Relaxed structures from a DFT study of a free-standing 1.71 nm thick (0001) film of Ru (P63/mmc); 8 atomic layers, with 7.9 F atoms/nm² adsorbed in an ordered layer on the top face

They can include metastable forms, forms that only their symmetry keeps from distorting, and reference structures, such as a clean host or a free molecule. Many lattices were held, and may come from another functional.

A film (1 F and 16 Ru atoms), relaxed in PBEsol:
17
Lattice="4.063 2.3457 0 -1.3543 2.3458 0 0 0 29.9" pbc="T T F"
Ru 0.004 1.576 7.603
Ru 2.711 1.573 7.603
Ru 1.357 0.793 9.637
Ru 2.712 3.138 9.637
Ru 0.004 1.576 11.761
Ru 2.712 1.575 11.764
Ru 1.358 0.796 13.891
Ru 2.716 3.142 13.883
Ru 0.005 1.579 15.994
Ru 2.713 1.577 15.998
Ru 1.365 0.801 18.128
Ru 2.708 3.138 18.12
Ru 0.008 1.581 20.235
Ru 2.712 1.568 20.279
Ru 1.295 0.774 22.272
Ru 2.745 3.13 22.272
F 0.117 0.344 23.936

A film (1 F and 16 Ru atoms), relaxed in PBEsol:
17
Lattice="4.063 2.3457 0 -1.3543 2.3458 0 0 0 29.9" pbc="T T F"
Ru 0.043 1.537 7.593
Ru 1.4 3.883 7.592
Ru 0.043 3.101 9.625
Ru 2.752 3.101 9.626
Ru 1.398 3.884 11.749
Ru 0.043 1.537 11.752
Ru 0.046 3.102 13.872
Ru 2.752 3.099 13.88
Ru 0.045 1.535 15.988
Ru 1.399 3.88 15.984
Ru 0.038 3.093 18.108
Ru 2.759 3.101 18.116
Ru 1.401 3.881 20.225
Ru 0.038 1.534 20.271
Ru 0.053 3.117 22.264
Ru 2.696 3.06 22.26
F 1.646 2.35 23.917

A film (1 F and 16 Ru atoms), relaxed in PBEsol:
17
Lattice="4.063 2.3457 0 -1.3543 2.3458 0 0 0 29.9" pbc="T T F"
Ru 0.026 1.587 7.618
Ru 2.732 1.586 7.619
Ru 1.38 0.805 9.653
Ru 2.734 3.151 9.651
Ru 0.028 1.589 11.776
Ru 2.736 1.588 11.779
Ru 1.383 0.807 13.906
Ru 2.74 3.154 13.898
Ru 0.029 1.589 16.01
Ru 2.738 1.589 16.014
Ru 1.389 0.811 18.14
Ru 2.731 3.149 18.134
Ru 0.031 1.59 20.248
Ru 2.734 1.587 20.296
Ru 1.324 0.773 22.284
Ru 2.752 3.161 22.29
F 0.214 0.132 23.936

A film (1 F and 16 Ru atoms), relaxed in PBEsol:
17
Lattice="4.063 2.3457 0 -1.3543 2.3458 0 0 0 29.9" pbc="T T F"
Ru 0.001 1.563 7.614
Ru 1.349 3.905 7.612
Ru -0.003 3.124 9.644
Ru 2.707 3.125 9.647
Ru -0.001 1.562 11.774
Ru 1.353 3.907 11.768
Ru 0 3.126 13.895
Ru 2.707 3.125 13.9
Ru 0.001 1.563 16.008
Ru 1.355 3.908 16.003
Ru -0.002 3.125 18.13
Ru 2.707 3.125 18.139
Ru 0.008 1.567 20.264
Ru 1.347 3.904 20.264
Ru 0.005 3.129 22.293
Ru 2.72 3.133 22.271
F 0.009 3.131 24.19

A film (1 F and 16 Ru atoms), relaxed in r2SCAN:
17
Lattice="4.063 2.3457 0 -1.3543 2.3458 0 0 0 29.9" pbc="T T F"
Ru 0.059 1.596 7.561
Ru 1.416 3.944 7.563
Ru 0.064 3.163 9.614
Ru 2.771 3.162 9.611
Ru 0.067 1.601 11.75
Ru 1.42 3.946 11.757
Ru 0.071 3.167 13.906
Ru 2.784 3.169 13.896
Ru 0.074 1.605 16.021
Ru 1.43 3.952 16.028
Ru 0.087 3.176 18.176
Ru 2.783 3.169 18.165
Ru 0.082 1.61 20.303
Ru 1.433 3.953 20.345
Ru 0.028 3.142 22.354
Ru 2.799 3.178 22.357
F -1.105 2.488 24.005
